Relaxed surfaces of Au6CuGa2 (P-62m)

Miller indices refer to the conventional cell with roughly a = 7.7 Å, c = 2.9 Å. A slab's termination, or an adsorbate's site, needn't be the most stable one. Unless it was free, the lattice is the bulk crystal's, which may come from another functional.

A (10-11) slab (18 Au, 3 Cu and 6 Ga atoms), relaxed in RPBE with the first 9 atoms held:
27
Lattice="7.5641 0 0 3.782 7.2823 0 0 0 22.3422" pbc="T T F"
Au 5.171 5.118 9.972
Au 2.227 0.695 10.351
Au 8.953 3.554 10.731
Au 10.233 6.242 11.194
Ga 7.564 6.013 11.305
Au 4.786 1.39 11.782
Cu 7.564 1.39 11.782
Ga 3.782 4.049 12.259
Au 6.451 3.819 12.371
Au 5.643 4.02 7.397
Ga 8.078 4.766 7.369
Au 6.266 6.846 7.688
Ga 3.902 2.034 8.041
Au 1.251 2.265 8.049
Au 9.044 7.097 8.121
Au 2.974 4.625 8.234
Cu 3.91 7.22 8.919
Au 6.319 2.184 9.515
Au 5.207 6.575 12.9
Au 2.36 1.945 13.269
Au 6.457 0.05 14.125
Au 9.277 4.57 14.192
Cu 7.59 2.45 14.332
Ga 3.841 0.086 14.585
Au 4.954 2.561 14.753
Au 6.639 4.989 15.032
Ga 4.058 5.183 15.114

A (10-11) slab (18 Au, 3 Cu and 6 Ga atoms), relaxed in RPBE with the first 13 atoms held:
27
Lattice="7.5641 0 0 3.782 7.2823 0 0 0 22.3422" pbc="T T F"
Au 5.643 4.02 6.147
Ga 8.078 4.766 6.119
Au 6.266 6.846 6.438
Ga 3.902 2.034 6.791
Au 1.251 2.265 6.799
Au 9.044 7.097 6.871
Au 2.974 4.625 6.984
Cu 3.91 7.22 7.669
Au 6.319 2.184 8.265
Au 5.171 5.118 8.722
Au 2.227 0.695 9.101
Au 8.953 3.554 9.481
Au 10.233 6.242 9.944
Ga 7.61 5.942 9.844
Au 4.732 1.19 10.449
Cu 7.576 1.332 10.579
Ga 3.715 3.778 10.663
Au 6.389 3.72 10.829
Au 5.222 6.481 11.557
Au 2.348 1.852 12.056
Au 9.236 4.528 12.747
Au 10.273 7.251 12.831
Cu 7.538 2.417 12.955
Ga 7.662 7.224 13.167
Au 4.925 2.456 13.385
Au 6.598 4.866 13.564
Ga 4.023 5.007 13.647

A (10-11) slab (18 Au, 3 Cu and 6 Ga atoms), relaxed in RPBE with the first 15 atoms held:
27
Lattice="7.5641 0 0 3.782 7.2823 0 0 0 22.3422" pbc="T T F"
Ga 4.058 5.183 5.978
Au 6.639 4.989 6.06
Au 4.954 2.561 6.339
Ga 3.841 0.086 6.507
Cu 7.59 2.45 6.761
Au 9.277 4.57 6.9
Au 6.457 0.05 6.967
Au 2.36 1.945 7.823
Au 5.207 6.575 8.193
Au 6.451 3.819 8.722
Ga 3.782 4.049 8.833
Au 4.786 1.39 9.31
Cu 7.564 1.39 9.31
Ga 7.564 6.013 9.787
Au 10.233 6.242 9.898
Au 8.947 3.672 10.163
Au 2.362 0.936 10.62
Au 5.246 5.231 10.918
Au 6.376 2.322 11.516
Cu 0.242 0.093 12.007
Au 3.082 4.79 12.756
Ga 3.982 2.199 12.913
Au 1.327 2.452 12.924
Au 9.175 7.265 12.929
Au 6.372 7.011 13.225
Au 5.741 4.22 13.553
Ga 8.18 4.941 13.607

A (10-11) slab with CO added as an adsorbate (18 Au, 1 C, 3 Cu, 6 Ga and 1 O atoms), relaxed in RPBE with the first 13 atoms held:
29
Lattice="7.5641 0 0 3.782 7.2823 0 0 0 22.3422" pbc="T T F"
Au 5.643 4.02 6.147
Ga 8.078 4.766 6.119
Au 6.266 6.846 6.438
Ga 3.902 2.034 6.791
Au 1.251 2.265 6.799
Au 9.044 7.097 6.871
Au 2.974 4.625 6.984
Cu 3.91 7.22 7.669
Au 6.319 2.184 8.265
Au 5.171 5.118 8.722
Au 2.227 0.695 9.101
Au 8.953 3.554 9.481
Au 10.233 6.242 9.944
Ga 7.531 5.948 9.929
Au 4.68 1.2 10.386
Ga 3.807 3.808 10.521
Cu 7.538 1.285 10.581
Au 6.448 3.692 10.934
Au 2.215 2.058 11.819
Au 8.995 4.852 12.307
Au 6.118 0.271 12.753
Au 4.692 2.802 13.214
Cu 7.497 2.627 13.314
Ga 3.688 0.316 13.443
Au 6.429 5.163 13.411
Ga 3.696 5.184 13.545
Au 1.132 0.204 13.615
C 7.797 2.813 15.172
O 7.964 2.904 16.307

A (10-11) slab with CO added as an adsorbate (18 Au, 1 C, 3 Cu, 6 Ga and 1 O atoms), relaxed in RPBE with the first 15 atoms held:
29
Lattice="7.5641 0 0 3.782 7.2823 0 0 0 22.3422" pbc="T T F"
Ga 4.058 5.183 5.978
Au 6.639 4.989 6.06
Au 4.954 2.561 6.339
Ga 3.841 0.086 6.507
Cu 7.59 2.45 6.761
Au 9.277 4.57 6.9
Au 6.457 0.05 6.967
Au 2.36 1.945 7.823
Au 5.207 6.575 8.193
Au 6.451 3.819 8.722
Ga 3.782 4.049 8.833
Au 4.786 1.39 9.31
Cu 7.564 1.39 9.31
Ga 7.564 6.013 9.787
Au 10.233 6.242 9.898
Au 8.933 3.657 10.147
Au 2.338 0.881 10.575
Au 5.391 5.008 11.133
Au 6.346 2.284 11.592
Cu 4.024 7.265 11.977
Ga 3.89 2.046 12.641
Au 3.015 4.657 12.591
Au 1.281 2.322 12.919
Au 9.162 7.15 12.87
Au 6.365 6.895 13.181
Ga 8.084 4.804 13.381
Au 5.601 4.067 13.832
C 5.312 3.758 15.782
O 5.298 3.648 16.927

A (10-11) slab (18 Au, 3 Cu and 6 Ga atoms), relaxed in RPBE with the first 15 atoms held:
27
Lattice="7.5641 0 0 3.782 7.2823 0 0 0 22.3422" pbc="T T F"
Ga 4.058 5.183 5.978
Au 6.639 4.989 6.06
Au 4.954 2.561 6.339
Ga 3.841 0.086 6.507
Cu 7.59 2.45 6.761
Au 9.277 4.57 6.9
Au 6.457 0.05 6.967
Au 2.36 1.945 7.823
Au 5.207 6.575 8.193
Au 6.451 3.819 8.722
Ga 3.782 4.049 8.833
Au 4.786 1.39 9.31
Cu 7.564 1.39 9.31
Ga 7.564 6.013 9.787
Au 10.233 6.242 9.898
Au 8.938 3.669 10.172
Au 2.36 0.936 10.629
Au 5.234 5.2 10.919
Au 6.366 2.301 11.524
Cu 0.234 0.065 12.024
Au 3.061 4.759 12.734
Ga 3.933 2.157 12.768
Au 1.289 2.433 12.937
Au 9.154 7.234 12.907
Au 6.36 6.984 13.233
Au 5.72 4.203 13.546
Ga 8.163 4.916 13.614
